Relaxed crystal structures

In31Bi29O (Cm), relaxed in r2SCAN+rVV10:
{"group": "Cm", "cell": {"a": 20.808, "b": 34.105, "c": 8.643, "beta": 143.09}, "sites": [["O", "2a", 0.086, 0, 0.2045], ["In", "2a", 0.2403, 0, 0.3992], ["In", "4b", -0.0146, 0.0504, -0.0148], ["In", "4b", 0.1737, 0.051, -0.0032], ["In", "4b", 0.3353, 0.0494, -0.0035], ["In", "4b", 0.5016, 0.0494, -0.0067], ["In", "4b", 0.6746, 0.0508, 0.0155], ["In", "4b", 0.8325, 0.0501, 0.0012], ["In", "4b", 0.0013, 0.1514, 0.0055], ["In", "4b", 0.1709, 0.1504, 0.0105], ["In", "4b", 0.3273, 0.149, -0.0236], ["In", "4b", 0.4927, 0.1487, -0.0218], ["In", "4b", 0.6675, 0.1504, 0.0002], ["In", "4b", 0.8325, 0.1502, -0.0018], ["In", "4b", -0.0022, 0.2502, -0.008], ["In", "4b", 0.1694, 0.2508, 0.0073], ["In", "4b", 0.3324, 0.2503, -0.0009], ["Bi", "2a", 0.1311, 0, -0.3683], ["Bi", "2a", 0.5393, 0, 0.3607], ["Bi", "2a", 0.4743, 0, -0.3576], ["Bi", "2a", 0.8765, 0, 0.3749], ["Bi", "2a", 0.784, 0, -0.3838], ["Bi", "4b", -0.0314, 0.0975, -0.3405], ["Bi", "4b", 0.3753, 0.1006, 0.3614], ["Bi", "4b", 0.2897, 0.0956, -0.3867], ["Bi", "4b", 0.7023, 0.1013, 0.3609], ["Bi", "4b", 0.6297, 0.1004, -0.3637], ["Bi", "4b", 0.0366, 0.1008, 0.3637], ["Bi", "4b", 0.2048, 0.2011, 0.3662], ["Bi", "4b", 0.1284, 0.2005, -0.3617], ["Bi", "4b", 0.5326, 0.1988, 0.3466], ["Bi", "4b", 0.462, 0.1998, -0.3689], ["Bi", "4b", 0.8734, 0.1992, 0.3682], ["Bi", "4b", 0.7935, 0.1998, -0.3679]]}

In31Bi29O (P1), relaxed in r2SCAN+rVV10:
{"group": "P1", "cell": {"a": 20.247, "b": 19.926, "c": 8.604, "alpha": 113.8, "beta": 114.77, "gamma": 118.15}, "sites": [["O", "1a", 0.0974, 0.1188, 0.1232], ["In", "1a", 0.2572, 0.2623, 0.5431], ["In", "1a", 0.047, -0.0403, -0.0209], ["In", "1a", -0.0658, 0.0405, -0.0198], ["In", "1a", 0.2364, 0.1274, 0.0146], ["In", "1a", 0.1038, 0.1973, -0.0138], ["In", "1a", 0.2858, 0.3883, 0.0235], ["In", "1a", 0.3857, 0.2831, -0.0079], ["In", "1a", 0.4479, 0.5492, 0.0013], ["In", "1a", 0.5619, 0.4593, 0.0239], ["In", "1a", 0.6078, 0.7089, -0.0139], ["In", "1a", 0.7121, 0.61, -0.0189], ["In", "1a", 0.7717, 0.8735, -0.0215], ["In", "1a", 0.8866, 0.7877, 0.0025], ["In", "1a", -0.1541, 0.149, -0.0018], ["In", "1a", 0.1529, -0.1458, 0.0005], ["In", "1a", 0.0121, 0.314, -0.0006], ["In", "1a", 0.319, 0.0161, -0.0091], ["In", "1a", 0.1805, 0.4792, 0.008], ["In", "1a", 0.484, 0.1819, -0.0177], ["In", "1a", 0.3458, 0.6473, -0.0079], ["In", "1a", 0.6542, 0.3531, -0.0037], ["In", "1a", 0.5095, 0.8111, -0.0154], ["In", "1a", 0.8205, 0.5193, -0.0016], ["In", "1a", 0.6796, 0.9789, -0.0101], ["In", "1a", 0.9889, 0.692, 0.0043], ["In", "1a", -0.2502, 0.2492, -0.0027], ["In", "1a", 0.2471, -0.2524, -0.0109], ["In", "1a", -0.081, 0.4199, 0.0053], ["In", "1a", 0.4153, -0.0852, -0.0089], ["In", "1a", 0.083, 0.5851, -0.001], ["In", "1a", 0.5806, 0.0807, -0.0103], ["Bi", "1a", 0.1281, 0.1307, -0.3551], ["Bi", "1a", 0.537, 0.5372, 0.3642], ["Bi", "1a", 0.4548, 0.4519, -0.3726], ["Bi", "1a", 0.8623, 0.8635, 0.3436], ["Bi", "1a", 0.7914, 0.7919, -0.3754], ["Bi", "1a", -0.1448, 0.0573, -0.3723], ["Bi", "1a", 0.0654, -0.1326, -0.3625], ["Bi", "1a", 0.2611, 0.4563, 0.364], ["Bi", "1a", 0.4841, 0.2758, 0.3673], ["Bi", "1a", 0.1911, 0.3917, -0.362], ["Bi", "1a", 0.3987, 0.1996, -0.3727], ["Bi", "1a", 0.6003, 0.8032, 0.3564], ["Bi", "1a", 0.812, 0.6105, 0.3692], ["Bi", "1a", 0.519, 0.7208, -0.38], ["Bi", "1a", 0.732, 0.5308, -0.3669], ["Bi", "1a", -0.0648, 0.1339, 0.3584], ["Bi", "1a", 0.1402, -0.05, 0.3533], ["Bi", "1a", 0.0038, 0.4057, 0.368], ["Bi", "1a", 0.405, 0.004, 0.3563], ["Bi", "1a", -0.072, 0.3294, -0.3607], ["Bi", "1a", 0.3268, -0.0731, -0.3766], ["Bi", "1a", 0.3344, 0.7342, 0.3546], ["Bi", "1a", 0.7384, 0.3384, 0.3576], ["Bi", "1a", 0.2573, 0.6579, -0.376], ["Bi", "1a", 0.6639, 0.262, -0.3674], ["Bi", "1a", 0.6691, 0.0689, 0.3543], ["Bi", "1a", 0.074, 0.6772, 0.3679], ["Bi", "1a", 0.5911, 0.9913, -0.3751], ["Bi", "1a", 0.9951, 0.5966, -0.3681]]}
